Relaxed structures from a DFT study of these cases:
- dicarbonyl(cyclopentadienyl)cobalt adsorbed on a full inhibitor layer of acetylacetone (enol) (bound by Hacac → C5H7O2* + ½ H2; 2.5 per nm²) on bare Ru(0001)
- the reaction CoCp(CO)2 → C7H4CoO2* + H* (by C-H scission; CoCp(CO)2 = dicarbonyl(cyclopentadienyl)cobalt) at a full inhibitor layer of acetylacetone (enol) (bound by Hacac → C5H7O2* + ½ H2; 2.5 per nm²) on bare Ru(0001)
- the reaction CoCp(CO)2 → Co(C5H5)(CO)* + CO* (CoCp(CO)2 = dicarbonyl(cyclopentadienyl)cobalt) at a full inhibitor layer of acetylacetone (enol) (bound by Hacac → C5H7O2* + ½ H2; 2.5 per nm²) on bare Ru(0001)
- the reaction [C5H7O2]* + CoCp(CO)2 → [C5H7O2]Co(C5H5)(CO)* + CO (CoCp(CO)2 = dicarbonyl(cyclopentadienyl)cobalt) at a full inhibitor layer of acetylacetone (enol) (bound by Hacac → C5H7O2* + ½ H2; 2.5 per nm²) on bare Ru(0001)
- dicarbonyl(cyclopentadienyl)cobalt adsorbed on a full inhibitor layer of acetylacetone (enol) (bound by Hacac → C5H7O2* + ½ H2; 2.5 per nm²), less one molecule per cell, on bare Ru(0001)
- the reaction CoCp(CO)2 → Co(C5H5)(CO)* + CO* (CoCp(CO)2 = dicarbonyl(cyclopentadienyl)cobalt) at a full inhibitor layer of acetylacetone (enol) (bound by Hacac → C5H7O2* + ½ H2; 2.5 per nm²), less one molecule per cell, on bare Ru(0001)

They can include metastable forms and reference structures, such as a clean host or a free molecule. Learned potentials proposed many of the starting structures, and made any amorphous part.

A slab (C22CoH26O8Ru100), relaxed in r2SCAN+rVV10 with the first 50 atoms held:
157
Lattice="13.485 0 0 -6.7425 11.6784 0 0 0 25" pbc="T T F"
Ru 0 1.557 6
Ru 2.697 1.557 6
Ru 5.394 1.557 6
Ru 8.091 1.557 6
Ru 10.788 1.557 6
Ru -1.349 3.893 6
Ru 1.348 3.893 6
Ru 4.045 3.893 6
Ru 6.742 3.893 6
Ru 9.439 3.893 6
Ru -2.697 6.229 6
Ru 0 6.229 6
Ru 2.697 6.229 6
Ru 5.394 6.229 6
Ru 8.091 6.229 6
Ru -4.046 8.564 6
Ru -1.349 8.564 6
Ru 1.348 8.564 6
Ru 4.045 8.564 6
Ru 6.742 8.564 6
Ru -5.394 10.9 6
Ru -2.697 10.9 6
Ru 0 10.9 6
Ru 2.697 10.9 6
Ru 5.394 10.9 6
Ru 1.348 0.779 8.126
Ru 4.045 0.779 8.126
Ru 6.742 0.779 8.126
Ru 9.439 0.779 8.126
Ru 12.136 0.779 8.126
Ru 0 3.114 8.126
Ru 2.697 3.114 8.126
Ru 5.394 3.114 8.126
Ru 8.091 3.114 8.126
Ru 10.788 3.114 8.126
Ru -1.349 5.45 8.126
Ru 1.348 5.45 8.126
Ru 4.045 5.45 8.126
Ru 6.742 5.45 8.126
Ru 9.439 5.45 8.126
Ru -2.697 7.786 8.126
Ru 0 7.786 8.126
Ru 2.697 7.786 8.126
Ru 5.394 7.786 8.126
Ru 8.091 7.786 8.126
Ru -4.046 10.121 8.126
Ru -1.349 10.121 8.126
Ru 1.348 10.121 8.126
Ru 4.045 10.121 8.126
Ru 6.742 10.121 8.126
Ru 2.691 1.555 10.248
Ru -1.345 3.893 10.247
Ru 1.353 3.896 10.24
Ru 4.044 3.896 10.242
Ru 2.707 6.221 10.247
Ru 5.396 6.228 10.239
Ru -1.353 8.568 10.246
Ru 1.351 8.573 10.248
Ru -5.399 10.9 10.249
Ru -2.704 10.903 10.247
Ru 0.012 10.913 10.243
Ru 2.713 10.905 10.228
Ru 0.003 1.555 10.254
Ru 5.392 1.562 10.251
Ru 8.098 1.55 10.261
Ru 10.786 1.553 10.252
Ru 6.748 3.893 10.251
Ru 9.44 3.899 10.256
Ru -2.709 6.228 10.251
Ru 0.008 6.218 10.258
Ru 8.091 6.242 10.265
Ru -4.054 8.559 10.257
Ru 4.044 8.559 10.273
Ru 6.744 8.567 10.279
Ru 5.383 10.904 10.259
Ru 1.334 0.806 12.292
Ru 4.015 0.81 12.276
Ru 6.69 0.779 12.3
Ru 12.168 0.773 12.293
Ru 0.016 3.082 12.288
Ru 2.704 3.071 12.279
Ru 5.37 3.092 12.268
Ru 8.09 3.107 12.317
Ru 10.84 3.106 12.279
Ru -1.332 5.432 12.272
Ru 6.746 5.423 12.282
Ru -2.653 7.779 12.296
Ru -0.012 7.788 12.253
Ru 2.673 7.805 12.305
Ru 5.377 7.777 12.327
Ru -1.354 10.136 12.259
Ru 1.307 10.101 12.318
Ru 4.07 10.13 12.291
Ru -4.032 10.151 12.312
Ru 6.696 10.157 12.307
Ru 4.083 5.378 12.426
Ru 9.478 5.425 12.351
Ru 1.302 5.453 12.363
Ru 8.067 7.826 12.419
Ru 9.495 0.802 12.461
O 6.769 0.649 14.41
C 4.827 5.829 14.423
O 2.576 7.546 14.404
O -2.756 7.723 14.412
C 1.045 11.474 14.449
C 9.394 1.736 14.457
O 8.298 2.64 14.49
H 6.898 5.098 14.46
C 3.488 5.349 14.521
C 9.79 5.538 14.516
C 1.01 5.734 14.548
C 2.338 6.231 14.453
C -3.848 6.956 14.463
O 5.054 7.229 14.515
C 8.216 9.016 14.48
H -3.353 9.091 14.546
O -4.107 9.79 14.473
C 0.797 10.068 14.453
C 9.126 0.339 14.565
H 7.496 2.03 14.597
H 11.025 3.179 14.609
H 4.111 7.604 14.596
C 8.349 7.607 14.577
H 6.794 10.662 14.586
H -0.232 9.799 14.707
H 4.346 0.532 14.804
H -2.697 5.242 14.835
H 0.253 6.463 14.829
H 3.334 4.35 14.918
H 1.543 9.416 14.897
H 0.88 4.75 14.986
C 5.945 5.035 15.022
H 8.997 4.965 14.987
H 7.527 7.059 15.015
H 3.147 11.374 14.99
C 10.596 2.315 15.139
H 5.671 3.979 15.067
C 7.082 9.744 15.128
H 11.384 1.565 15.215
H 2.114 1.986 15.185
H 6.215 9.099 15.238
C 3.787 0.635 15.726
C 2.634 1.407 15.937
H 6.16 5.392 16.038
H 10.308 2.665 16.138
H 7.425 10.083 16.114
C 4.152 0.035 16.981
H -1.73 11.081 17.139
Co 4.188 2.076 17.176
C 5.889 2.263 17.25
C 2.285 1.297 17.33
O 7.034 2.381 17.302
C 3.892 3.705 17.626
H 1.461 1.804 17.809
O 3.713 4.808 17.904
C 3.197 0.413 17.965
H 3.193 0.123 19.003

A slab (C22CoH26O8Ru100), relaxed in r2SCAN+rVV10 with the first 50 atoms held:
157
Lattice="13.485 0 0 -6.7425 11.6784 0 0 0 25" pbc="T T F"
Ru 0 1.557 6
Ru 2.697 1.557 6
Ru 5.394 1.557 6
Ru 8.091 1.557 6
Ru 10.788 1.557 6
Ru -1.349 3.893 6
Ru 1.348 3.893 6
Ru 4.045 3.893 6
Ru 6.742 3.893 6
Ru 9.439 3.893 6
Ru -2.697 6.229 6
Ru 0 6.229 6
Ru 2.697 6.229 6
Ru 5.394 6.229 6
Ru 8.091 6.229 6
Ru -4.046 8.564 6
Ru -1.349 8.564 6
Ru 1.348 8.564 6
Ru 4.045 8.564 6
Ru 6.742 8.564 6
Ru -5.394 10.9 6
Ru -2.697 10.9 6
Ru 0 10.9 6
Ru 2.697 10.9 6
Ru 5.394 10.9 6
Ru 1.348 0.779 8.126
Ru 4.045 0.779 8.126
Ru 6.742 0.779 8.126
Ru 9.439 0.779 8.126
Ru 12.136 0.779 8.126
Ru 0 3.114 8.126
Ru 2.697 3.114 8.126
Ru 5.394 3.114 8.126
Ru 8.091 3.114 8.126
Ru 10.788 3.114 8.126
Ru -1.349 5.45 8.126
Ru 1.348 5.45 8.126
Ru 4.045 5.45 8.126
Ru 6.742 5.45 8.126
Ru 9.439 5.45 8.126
Ru -2.697 7.786 8.126
Ru 0 7.786 8.126
Ru 2.697 7.786 8.126
Ru 5.394 7.786 8.126
Ru 8.091 7.786 8.126
Ru -4.046 10.121 8.126
Ru -1.349 10.121 8.126
Ru 1.348 10.121 8.126
Ru 4.045 10.121 8.126
Ru 6.742 10.121 8.126
Ru 2.68 1.549 10.242
Ru -0.008 1.564 10.239
Ru 5.406 1.563 10.225
Ru 8.1 1.552 10.248
Ru 1.358 3.884 10.246
Ru 4.045 3.897 10.248
Ru 6.742 3.899 10.245
Ru -2.705 6.229 10.244
Ru 2.711 6.217 10.247
Ru 5.39 6.224 10.239
Ru 1.348 8.571 10.245
Ru -5.402 10.911 10.245
Ru -2.711 10.895 10.226
Ru 0.012 10.907 10.241
Ru 2.707 10.91 10.232
Ru 5.404 10.903 10.249
Ru 10.787 1.564 10.258
Ru -1.348 3.887 10.259
Ru 9.437 3.896 10.252
Ru 0.01 6.214 10.257
Ru 8.083 6.236 10.261
Ru -4.046 8.567 10.274
Ru -1.353 8.558 10.254
Ru 4.042 8.554 10.265
Ru 6.745 8.57 10.27
Ru 12.123 0.725 12.336
Ru 4.033 0.815 12.283
Ru 6.714 0.774 12.284
Ru 0.006 3.137 12.342
Ru 2.718 3.081 12.286
Ru 5.386 3.098 12.256
Ru 8.068 3.11 12.303
Ru 10.8 3.12 12.295
Ru -1.33 5.427 12.271
Ru 6.733 5.42 12.275
Ru 9.459 5.426 12.326
Ru -2.678 7.764 12.31
Ru -0.005 7.774 12.257
Ru 2.674 7.805 12.291
Ru 5.385 7.798 12.32
Ru 8.085 7.825 12.349
Ru -1.342 10.1 12.273
Ru 1.341 10.101 12.313
Ru 4.093 10.135 12.275
Ru 6.721 10.12 12.298
Ru 1.384 0.764 12.441
Ru 9.495 0.796 12.416
Ru 1.302 5.456 12.363
Ru -4.083 10.17 12.387
Ru 4.088 5.374 12.47
C -0.022 1.544 13.702
C -2.736 10.883 13.831
O -1.799 10.217 14.342
O 6.871 0.622 14.384
H 11.115 3.259 14.447
C 4.831 5.904 14.442
C -3.922 6.884 14.407
O -2.8 7.603 14.409
O 2.589 7.614 14.384
C 1.214 11.523 14.436
Co 2.986 0.546 14.498
C 9.361 1.909 14.457
H 7.448 1.967 14.528
O 8.192 2.688 14.469
H 6.881 5.13 14.506
C 9.67 5.471 14.475
C 0.999 5.84 14.528
C 2.341 6.307 14.452
O 5.05 7.311 14.491
C 1.146 10.106 14.493
C 9.235 0.502 14.557
C 3.487 5.427 14.557
C 8.31 7.61 14.593
H 4.099 7.682 14.559
H 7.39 7.054 14.69
H -2.825 5.168 14.802
H 0.264 6.605 14.78
H 0.212 9.672 14.825
O -0.279 1.57 14.882
H 4.45 2.831 14.888
H 8.86 4.917 14.935
H 2.034 9.625 14.882
H 3.32 4.465 15.018
H 0.818 4.884 15.007
H 3.317 11.621 14.982
C 10.522 2.585 15.098
C 5.957 5.172 15.11
H 1.758 2.983 15.258
H 5.696 4.138 15.317
H -3.272 8.745 15.312
H 7.124 10.488 15.313
C 3.837 2.144 15.446
C 8.341 8.778 15.367
H 11.229 1.846 15.454
C 2.421 2.214 15.621
H 6.226 8.969 15.576
O -4.016 9.251 15.801
C 7.137 9.511 15.815
H 10.16 3.199 15.927
H 5.31 0.577 16.019
C 4.299 0.949 16.059
H 6.212 5.667 16.055
C 2.02 1.049 16.328
C 3.178 0.285 16.607
H 1.008 0.804 16.599
H 7.206 9.706 16.889
H -3.542 11.016 17.114

A slab (C22CoH26O8Ru100), relaxed in r2SCAN+rVV10 with the first 50 atoms held:
157
Lattice="13.485 0 0 -6.7425 11.6784 0 0 0 25" pbc="T T F"
Ru 0 1.557 6
Ru 2.697 1.557 6
Ru 5.394 1.557 6
Ru 8.091 1.557 6
Ru 10.788 1.557 6
Ru -1.349 3.893 6
Ru 1.348 3.893 6
Ru 4.045 3.893 6
Ru 6.742 3.893 6
Ru 9.439 3.893 6
Ru -2.697 6.229 6
Ru 0 6.229 6
Ru 2.697 6.229 6
Ru 5.394 6.229 6
Ru 8.091 6.229 6
Ru -4.046 8.564 6
Ru -1.349 8.564 6
Ru 1.348 8.564 6
Ru 4.045 8.564 6
Ru 6.742 8.564 6
Ru -5.394 10.9 6
Ru -2.697 10.9 6
Ru 0 10.9 6
Ru 2.697 10.9 6
Ru 5.394 10.9 6
Ru 1.348 0.779 8.126
Ru 4.045 0.779 8.126
Ru 6.742 0.779 8.126
Ru 9.439 0.779 8.126
Ru 12.136 0.779 8.126
Ru 0 3.114 8.126
Ru 2.697 3.114 8.126
Ru 5.394 3.114 8.126
Ru 8.091 3.114 8.126
Ru 10.788 3.114 8.126
Ru -1.349 5.45 8.126
Ru 1.348 5.45 8.126
Ru 4.045 5.45 8.126
Ru 6.742 5.45 8.126
Ru 9.439 5.45 8.126
Ru -2.697 7.786 8.126
Ru 0 7.786 8.126
Ru 2.697 7.786 8.126
Ru 5.394 7.786 8.126
Ru 8.091 7.786 8.126
Ru -4.046 10.121 8.126
Ru -1.349 10.121 8.126
Ru 1.348 10.121 8.126
Ru 4.045 10.121 8.126
Ru 6.742 10.121 8.126
Ru 2.676 1.561 10.224
Ru 5.406 1.558 10.241
Ru 8.103 1.552 10.249
Ru 4.04 3.887 10.249
Ru -2.709 6.23 10.247
Ru 2.705 6.223 10.24
Ru 5.396 6.226 10.233
Ru 1.347 8.572 10.249
Ru -2.707 10.892 10.225
Ru 0.007 10.903 10.243
Ru 2.708 10.91 10.234
Ru 5.397 10.9 10.246
Ru 0.011 1.555 10.265
Ru 10.794 1.564 10.257
Ru -1.345 3.887 10.257
Ru 1.359 3.888 10.25
Ru 6.746 3.893 10.254
Ru 9.439 3.902 10.259
Ru 0.009 6.219 10.255
Ru 8.089 6.237 10.255
Ru -4.054 8.553 10.252
Ru -1.348 8.562 10.257
Ru 4.039 8.557 10.264
Ru 6.739 8.563 10.269
Ru -5.404 10.918 10.255
Ru 12.139 0.732 12.332
Ru 4.071 0.819 12.317
Ru 6.745 0.777 12.284
Ru 2.739 3.043 12.326
Ru 0.009 3.137 12.349
Ru 5.384 3.095 12.275
Ru 8.084 3.118 12.305
Ru 10.809 3.126 12.301
Ru -1.328 5.436 12.267
Ru 6.743 5.426 12.269
Ru 9.474 5.437 12.34
Ru -2.665 7.775 12.296
Ru -0.008 7.781 12.261
Ru 2.671 7.806 12.294
Ru 5.371 7.778 12.316
Ru -4.078 10.128 12.28
Ru -1.362 10.115 12.281
Ru 1.341 10.107 12.319
Ru 4.08 10.132 12.276
Ru 6.694 10.111 12.295
Ru 1.396 0.785 12.44
Ru 9.509 0.79 12.405
Ru 4.077 5.383 12.398
Ru 1.301 5.464 12.356
Ru 8.047 7.824 12.417
C -0.02 1.545 13.709
C -2.394 11.602 14.021
O 6.943 0.677 14.4
C 9.41 1.947 14.447
H 11.138 3.338 14.389
H 6.88 5.149 14.439
C 4.798 5.826 14.398
C 2.313 6.27 14.431
C -3.895 6.978 14.447
O 2.575 7.578 14.392
O -2.825 7.769 14.405
O -1.82 10.588 14.405
C 1.273 11.561 14.445
H 7.497 1.971 14.53
O 8.241 2.716 14.467
C 3.448 5.373 14.479
C 9.781 5.567 14.496
C 0.975 5.802 14.529
O 5.039 7.22 14.505
C 8.082 8.971 14.465
H -3.477 9.116 14.548
O -4.267 9.769 14.453
C 1.162 10.144 14.498
C 9.297 0.535 14.556
Co 3.408 1.34 14.637
H 4.095 7.605 14.578
C 8.277 7.572 14.568
H 6.704 10.632 14.717
H 3.256 4.358 14.786
H -2.701 5.306 14.823
H 0.236 6.554 14.8
H 0.213 9.751 14.84
O -0.201 1.565 14.905
H 5.69 3.956 14.936
H 2.032 9.627 14.886
H 0.809 4.826 14.972
C 5.92 5.022 14.977
H 8.998 4.978 14.964
H 7.483 6.988 15.006
H 3.386 11.66 14.977
C 10.579 2.639 15.051
H 6.063 9.035 15.193
C 6.948 9.66 15.163
H 11.314 1.918 15.387
H 10.231 3.251 15.888
H 1.56 3.076 15.982
H 6.114 5.321 16.016
C 2.348 2.357 16.138
H 1.224 0.435 16.164
H 7.278 9.864 16.19
C 2.163 0.948 16.257
C 3.736 2.623 16.291
H 4.2 3.593 16.309
C 3.427 0.356 16.47
H 5.477 1.246 16.546
C 4.411 1.389 16.467
H -3.116 10.978 16.546

A slab (C15H21O6Ru100), relaxed in r2SCAN+rVV10 with the first 50 atoms held:
142
Lattice="13.485 0 0 -6.7425 11.6784 0 0 0 25" pbc="T T F"
Ru 0 1.557 6
Ru 2.697 1.557 6
Ru 5.394 1.557 6
Ru 8.091 1.557 6
Ru 10.788 1.557 6
Ru -1.349 3.893 6
Ru 1.348 3.893 6
Ru 4.045 3.893 6
Ru 6.742 3.893 6
Ru 9.439 3.893 6
Ru -2.697 6.229 6
Ru 0 6.229 6
Ru 2.697 6.229 6
Ru 5.394 6.229 6
Ru 8.091 6.229 6
Ru -4.046 8.564 6
Ru -1.349 8.564 6
Ru 1.348 8.564 6
Ru 4.045 8.564 6
Ru 6.742 8.564 6
Ru -5.394 10.9 6
Ru -2.697 10.9 6
Ru 0 10.9 6
Ru 2.697 10.9 6
Ru 5.394 10.9 6
Ru 1.348 0.779 8.126
Ru 4.045 0.779 8.126
Ru 6.742 0.779 8.126
Ru 9.439 0.779 8.126
Ru 12.136 0.779 8.126
Ru 0 3.114 8.126
Ru 2.697 3.114 8.126
Ru 5.394 3.114 8.126
Ru 8.091 3.114 8.126
Ru 10.788 3.114 8.126
Ru -1.349 5.45 8.126
Ru 1.348 5.45 8.126
Ru 4.045 5.45 8.126
Ru 6.742 5.45 8.126
Ru 9.439 5.45 8.126
Ru -2.697 7.786 8.126
Ru 0 7.786 8.126
Ru 2.697 7.786 8.126
Ru 5.394 7.786 8.126
Ru 8.091 7.786 8.126
Ru -4.046 10.121 8.126
Ru -1.349 10.121 8.126
Ru 1.348 10.121 8.126
Ru 4.045 10.121 8.126
Ru 6.742 10.121 8.126
Ru 5.391 1.561 10.25
Ru -1.343 3.893 10.246
Ru 1.354 3.896 10.241
Ru 4.044 3.897 10.243
Ru 6.748 3.894 10.25
Ru 2.707 6.22 10.246
Ru 5.396 6.226 10.238
Ru -1.354 8.568 10.247
Ru 1.352 8.572 10.247
Ru -2.705 10.904 10.249
Ru 0.012 10.912 10.243
Ru 2.713 10.905 10.227
Ru 0.003 1.555 10.254
Ru 2.693 1.554 10.251
Ru 8.098 1.551 10.261
Ru 10.787 1.551 10.252
Ru 9.439 3.898 10.257
Ru -2.71 6.229 10.25
Ru 0.008 6.219 10.258
Ru 8.091 6.242 10.264
Ru -4.053 8.56 10.258
Ru 4.044 8.558 10.274
Ru 6.743 8.567 10.279
Ru -5.399 10.899 10.251
Ru 5.383 10.904 10.26
Ru 1.335 0.804 12.293
Ru 4.015 0.811 12.281
Ru 6.689 0.78 12.297
Ru 12.171 0.77 12.293
Ru 0.017 3.083 12.287
Ru 2.704 3.067 12.283
Ru 5.373 3.093 12.267
Ru 8.088 3.109 12.32
Ru 10.839 3.105 12.276
Ru -1.333 5.434 12.271
Ru 6.746 5.424 12.279
Ru 9.476 5.424 12.349
Ru -2.655 7.78 12.297
Ru -0.012 7.788 12.252
Ru 2.673 7.806 12.303
Ru 5.376 7.773 12.329
Ru -1.355 10.139 12.26
Ru 1.304 10.099 12.317
Ru 4.071 10.13 12.291
Ru -4.033 10.153 12.316
Ru 6.695 10.155 12.305
Ru 4.087 5.376 12.432
Ru 1.3 5.455 12.361
Ru 8.066 7.829 12.424
Ru 9.494 0.8 12.459
O 6.771 0.656 14.402
C 4.808 5.81 14.431
C 2.318 6.235 14.448
O 2.569 7.547 14.402
O -2.755 7.72 14.411
C 0.779 10.068 14.448
C 1.039 11.471 14.443
C 9.395 1.724 14.457
O 8.298 2.626 14.506
H 6.872 5.084 14.524
C 3.461 5.343 14.52
C 9.79 5.535 14.512
C 0.986 5.75 14.541
C -3.846 6.954 14.463
O 5.046 7.21 14.525
C 8.211 9.013 14.477
O -4.115 9.795 14.481
C 9.125 0.326 14.562
H 7.495 2.003 14.58
H 11.04 3.156 14.588
H 4.105 7.592 14.596
C 8.35 7.603 14.576
H -3.358 9.107 14.556
H 6.821 10.675 14.637
H -0.251 9.809 14.706
H -2.699 5.235 14.832
H 0.233 6.487 14.816
H 3.289 4.344 14.908
H 1.521 9.411 14.892
H 0.844 4.767 14.979
H 8.993 4.963 14.98
H 7.528 7.053 15.013
H 3.143 11.355 14.981
C 10.607 2.298 15.125
H 5.643 3.957 15.09
C 5.91 5.015 15.063
C 7.075 9.728 15.139
H 11.389 1.543 15.2
H 6.194 9.095 15.194
H 10.336 2.659 16.125
H 6.092 5.37 16.085
H 7.398 10.001 16.152

A slab (C22CoH26O8Ru100, net moment 0.8 μB), relaxed in r2SCAN+rVV10 with the first 50 atoms held:
157
Lattice="13.485 0 0 -6.7425 11.6784 0 0 0 25" pbc="T T F"
Ru 0 1.557 6
Ru 2.697 1.557 6
Ru 5.394 1.557 6
Ru 8.091 1.557 6
Ru 10.788 1.557 6
Ru -1.349 3.893 6
Ru 1.348 3.893 6
Ru 4.045 3.893 6
Ru 6.742 3.893 6
Ru 9.439 3.893 6
Ru -2.697 6.229 6
Ru 0 6.229 6
Ru 2.697 6.229 6
Ru 5.394 6.229 6
Ru 8.091 6.229 6
Ru -4.046 8.564 6
Ru -1.349 8.564 6
Ru 1.348 8.564 6
Ru 4.045 8.564 6
Ru 6.742 8.564 6
Ru -5.394 10.9 6
Ru -2.697 10.9 6
Ru 0 10.9 6
Ru 2.697 10.9 6
Ru 5.394 10.9 6
Ru 1.348 0.779 8.126
Ru 4.045 0.779 8.126
Ru 6.742 0.779 8.126
Ru 9.439 0.779 8.126
Ru 12.136 0.779 8.126
Ru 0 3.114 8.126
Ru 2.697 3.114 8.126
Ru 5.394 3.114 8.126
Ru 8.091 3.114 8.126
Ru 10.788 3.114 8.126
Ru -1.349 5.45 8.126
Ru 1.348 5.45 8.126
Ru 4.045 5.45 8.126
Ru 6.742 5.45 8.126
Ru 9.439 5.45 8.126
Ru -2.697 7.786 8.126
Ru 0 7.786 8.126
Ru 2.697 7.786 8.126
Ru 5.394 7.786 8.126
Ru 8.091 7.786 8.126
Ru -4.046 10.121 8.126
Ru -1.349 10.121 8.126
Ru 1.348 10.121 8.126
Ru 4.045 10.121 8.126
Ru 6.742 10.121 8.126
Ru 2.681 1.565 10.226
Ru 5.407 1.559 10.242
Ru 1.361 3.888 10.246
Ru 4.041 3.885 10.248
Ru -2.709 6.23 10.247
Ru 2.707 6.222 10.241
Ru 5.397 6.226 10.234
Ru 1.348 8.572 10.249
Ru -5.405 10.913 10.249
Ru -2.704 10.894 10.228
Ru 0.005 10.904 10.244
Ru 2.709 10.91 10.233
Ru 5.396 10.899 10.245
Ru 0.011 1.557 10.27
Ru 8.101 1.553 10.25
Ru 10.795 1.565 10.255
Ru -1.345 3.889 10.256
Ru 6.746 3.893 10.255
Ru 9.439 3.902 10.26
Ru 0.008 6.22 10.255
Ru 8.089 6.237 10.256
Ru -4.053 8.554 10.252
Ru -1.347 8.563 10.259
Ru 4.039 8.557 10.264
Ru 6.739 8.563 10.268
Ru 12.139 0.735 12.332
Ru 4.057 0.806 12.339
Ru 6.747 0.78 12.287
Ru 2.743 3.049 12.326
Ru 5.379 3.091 12.28
Ru 8.086 3.118 12.307
Ru 10.809 3.128 12.301
Ru -1.329 5.441 12.268
Ru 6.743 5.424 12.271
Ru 9.474 5.44 12.342
Ru -2.664 7.777 12.296
Ru -0.006 7.781 12.262
Ru 2.671 7.804 12.295
Ru 5.371 7.778 12.316
Ru -4.077 10.132 12.276
Ru -1.363 10.116 12.285
Ru 1.344 10.106 12.318
Ru 4.081 10.132 12.276
Ru 6.696 10.112 12.293
Ru 1.38 0.783 12.397
Ru 9.51 0.789 12.403
Ru 0.012 3.131 12.352
Ru 4.077 5.381 12.401
Ru 1.302 5.46 12.352
Ru 8.048 7.823 12.417
C -0.025 1.557 13.704
C -2.333 11.629 14.052
O 6.964 0.681 14.402
C 9.428 1.951 14.446
H 11.145 3.356 14.376
H 6.897 5.159 14.424
C 4.811 5.835 14.4
C 2.324 6.256 14.435
C -3.895 6.995 14.448
O 2.574 7.566 14.393
O -2.822 7.782 14.403
O -4.257 9.794 14.446
O -1.798 10.591 14.421
C 1.293 11.564 14.445
H 7.515 1.971 14.535
O 8.26 2.718 14.47
C 3.468 5.369 14.49
C 9.779 5.582 14.497
C 0.991 5.774 14.529
O 5.041 7.231 14.502
C 8.09 8.996 14.461
H -3.469 9.142 14.547
C 1.181 10.146 14.496
C 9.317 0.539 14.555
H 4.095 7.608 14.577
C 8.281 7.596 14.568
Co 3.544 1.423 14.684
H 6.715 10.66 14.715
H 3.29 4.354 14.812
H -2.704 5.321 14.826
H 0.245 6.517 14.807
H 0.233 9.754 14.845
O -0.132 1.546 14.908
H 2.052 9.63 14.882
C 10.603 2.644 15.039
H 5.71 3.975 14.958
H 0.837 4.793 14.966
C 5.942 5.04 14.975
H 8.996 4.995 14.967
H 7.484 7.017 15.011
H 3.407 11.664 14.973
H 6.071 9.061 15.188
C 6.957 9.686 15.158
H 11.349 1.925 15.358
H 10.264 3.246 15.886
H 6.15 5.359 16.006
H 1.642 3.09 16.081
H 1.347 0.442 16.214
C 2.439 2.38 16.234
H 7.287 9.89 16.185
C 2.275 0.972 16.331
C 3.823 2.672 16.422
C 3.55 0.402 16.541
H 4.263 3.654 16.462
C 4.515 1.454 16.593
H -2.974 11.027 16.607
H 5.581 1.329 16.709
